Relaxed structures from a DFT study of the aqueous cleavage of the Si-N bond of Si(NHSiH3)2(OH)-NHSiH3 (a cluster model of silicon nitride) by H3PO4 with H3O⁺; 3 further explicit waters, its parts already together

They can include metastable forms and fragments. Learned potentials proposed many of the starting structures.

The reactants' complex (25 H, 3 N, 9 O, 1 P and 4 Si atoms, charge +1, singlet), relaxed in B3LYP-D4 in a continuum of water:
42
pbc="F F F"
O -0.946 1.138 -1.144
Si -0.885 0.926 0.473
N 0.133 1.935 1.374
Si -0.121 3.569 1.922
N -2.486 0.913 1.025
Si -3.184 1.237 2.587
N -0.146 -0.75 0.676
Si -1.174 -2.038 1.463
O 2.342 -2.565 -1.85
P 1.076 -2.518 -2.779
O 1.185 -1.27 -3.737
O -0.113 -2.217 -1.784
O 0.938 -3.766 -3.557
O 2.396 -0.656 1.961
O 3.076 -0.341 -0.658
O 1.417 0.959 -2.352
O -2.178 -0.917 -2.561
H -0.078 1.14 -1.638
H 1.083 1.584 1.523
H -1.541 3.9 1.666
H 0.171 3.681 3.371
H 0.749 4.526 1.194
H -3.173 0.715 0.293
H -4.005 0.085 3.035
H -2.073 1.46 3.538
H -4.054 2.439 2.543
H 0.761 -0.694 1.197
H -0.326 -3.245 1.509
H -1.502 -1.544 2.812
H -2.363 -2.217 0.613
H 0.106 -1.129 -0.261
H 1.261 -0.377 -3.276
H -0.948 -1.771 -2.18
H 2.912 -0.394 0.316
H 2.714 -1.489 2.347
H 2.592 0.027 2.622
H 2.608 -1.711 -1.378
H 4.027 -0.183 -0.764
H 2.076 0.639 -1.683
H 1.802 1.745 -2.771
H -2.242 -0.764 -3.517
H -1.889 -0.061 -2.173

The products' complex (25 H, 3 N, 9 O, 1 P and 4 Si atoms, charge +1, singlet), relaxed in B3LYP-D4 in a continuum of water:
42
pbc="F F F"
O 1.341 1.757 -1.948
Si 0.805 0.44 -1.192
N 1.427 -0.924 -1.955
Si 2.521 -1.021 -3.312
N -1.008 0.386 -1.347
Si -1.702 0.039 -3
N 0.836 -2.317 1.897
Si 0.422 -3.517 3.204
O -0.652 1.505 1.983
P 0.916 1.224 1.823
O 1.292 0.229 2.875
O 1.022 0.447 0.415
O 1.672 2.512 1.716
O -2.446 -0.53 2.577
O -1.549 2.935 -0.069
O -1.504 -1.74 0.376
O 0.973 3.931 -0.463
H 1.258 2.646 -1.501
H 1.176 -1.825 -1.541
H 1.986 -0.254 -4.463
H 3.862 -0.48 -2.978
H 2.638 -2.454 -3.666
H -1.334 -0.376 -0.69
H -1.639 -1.424 -3.166
H -3.088 0.543 -2.977
H -0.864 0.754 -3.979
H 0.033 -2.167 1.241
H 0.067 -4.774 2.519
H 1.631 -3.648 4.039
H -0.714 -2.926 3.933
H -1.049 2.118 1.296
H -1.848 0.24 2.45
H -1.397 1.276 -0.964
H 1.064 -1.363 2.297
H -3.342 -0.162 2.555
H 1.642 -2.604 1.327
H -0.794 3.532 -0.282
H -2.344 3.487 -0.03
H -2.043 -2.475 0.046
H -1.986 -1.371 1.164
H 1.316 3.564 0.396
H 1.405 4.786 -0.605

An intermediate (25 H, 3 N, 9 O, 1 P and 4 Si atoms, charge +1, singlet), relaxed in B3LYP-D4 in a continuum of water:
42
pbc="F F F"
O -1.426 0.45 0.847
Si -0.752 -0.084 -0.589
N -1.221 -1.594 -1.274
Si -0.579 -3.161 -0.926
N 0.351 0.967 -1.463
Si 1.711 0.319 -2.361
N -2.349 0.826 -1.43
Si -3.958 0.501 -0.664
O 1.883 -2.241 1.988
P 1.401 -0.82 1.577
O 2.737 -0.01 1.338
O 0.556 -0.212 2.662
O 0.645 -0.91 0.235
O 1.873 2.406 0.493
O 0.59 2.395 2.743
O -1.732 2.94 1.87
O 3.256 -3.563 0.254
H -0.944 0.177 1.656
H -1.953 -1.6 -1.981
H 0.829 -3.349 -1.365
H -1.412 -4.129 -1.687
H -0.656 -3.515 0.512
H -0.099 1.712 -1.998
H 2.002 1.287 -3.448
H 1.413 -1.004 -2.961
H 2.914 0.18 -1.513
H -2.185 1.841 -1.399
H -3.976 -0.884 -0.163
H -4.145 1.494 0.409
H -4.982 0.679 -1.718
H 2.435 -2.755 1.298
H 2.587 0.923 1.019
H -2.371 0.605 -2.434
H 2.389 3.134 0.112
H 1.281 2.052 -0.225
H 1.128 2.543 1.894
H 0.574 1.383 2.835
H -2.46 2.963 2.51
H -0.376 2.677 2.492
H -1.81 2.073 1.402
H 2.748 -3.59 -0.574
H 4.083 -3.107 0.026

An intermediate (25 H, 3 N, 9 O, 1 P and 4 Si atoms, charge +1, singlet), relaxed in B3LYP-D4 in a continuum of water:
42
pbc="F F F"
O -0.364 1.327 0.206
Si -0.228 -0.205 0.8
N -0.625 -0.625 2.423
Si 0.195 -1.505 3.673
N -2.1 -0.645 0.23
Si -2.766 -2.234 0.799
N 1.633 0.198 1.226
Si 1.968 1.724 2.144
O 0.331 -1.426 -0.208
P 0.294 -2.04 -1.655
O 1.663 -1.676 -2.316
O -0.85 -1.287 -2.428
O 0.039 -3.494 -1.64
O -2.341 2.179 -1.37
O 1.229 2.357 -1.817
O -0.639 1.119 -3.322
O 2.935 0.35 -1.387
H 0.722 2.153 -0.997
H -1.565 -0.34 2.706
H 0.595 -0.631 4.806
H -0.677 -2.582 4.197
H 1.421 -2.09 3.077
H -2.73 0.106 0.542
H -1.661 -3.2 0.899
H -3.402 -1.982 2.106
H -3.763 -2.668 -0.203
H 2.156 0.24 0.328
H 0.836 1.984 3.051
H 2.143 2.797 1.149
H 3.212 1.5 2.91
H -2.136 -0.599 -0.798
H 2.172 -0.86 -1.97
H 0.116 1.631 -2.936
H -3.218 1.769 -1.313
H -1.186 1.623 -0.274
H -1.943 1.827 -2.196
H 1.393 3.312 -1.81
H -0.582 1.214 -4.285
H -0.687 -0.347 -2.787
H 2.055 -0.61 1.7
H 2.481 1.192 -1.65
H 3.873 0.444 -1.61

An intermediate (25 H, 3 N, 9 O, 1 P and 4 Si atoms, charge +1, singlet), relaxed in B3LYP-D4 in a continuum of water:
42
pbc="F F F"
O -0.353 -0.469 1.236
Si -0.908 -0.595 -0.341
N -1.708 -2.385 0.228
Si -0.717 -3.383 1.364
N 0.125 -1.419 -1.488
Si 0.335 -0.822 -3.127
N -2.472 0.002 -0.727
Si -2.913 1.595 -1.251
O 0.717 2.714 0.815
P 0.809 2.115 -0.553
O 2.272 1.634 -0.875
O 0.502 3.192 -1.679
O -0.19 1.002 -0.872
O 2.549 1.796 2.584
O -1.121 1.707 2.523
O 2.072 -0.628 2.039
O 2.738 -0.929 -0.456
H 1.082 -0.604 1.776
H -1.99 -2.929 -0.598
H 0.7 -3.237 0.982
H -1.146 -4.79 1.204
H -0.985 -2.911 2.733
H 0.046 -2.436 -1.5
H 1.459 0.134 -3.228
H 0.643 -2.01 -3.962
H -0.889 -0.17 -3.65
H -3.261 -0.636 -0.654
H -2.369 1.962 -2.581
H -4.397 1.594 -1.349
H -2.518 2.651 -0.287
H -0.702 0.315 1.757
H 2.509 0.673 -0.701
H -2.592 -2.166 0.704
H 1.887 2.232 1.987
H 0.873 4.075 -1.51
H 2.289 2.034 3.488
H -0.536 2.245 1.935
H -2.025 1.975 2.3
H 1.887 -1.272 -0.838
H 2.31 0.352 2.309
H 2.522 -0.813 1.158
H 3.467 -1.396 -0.895
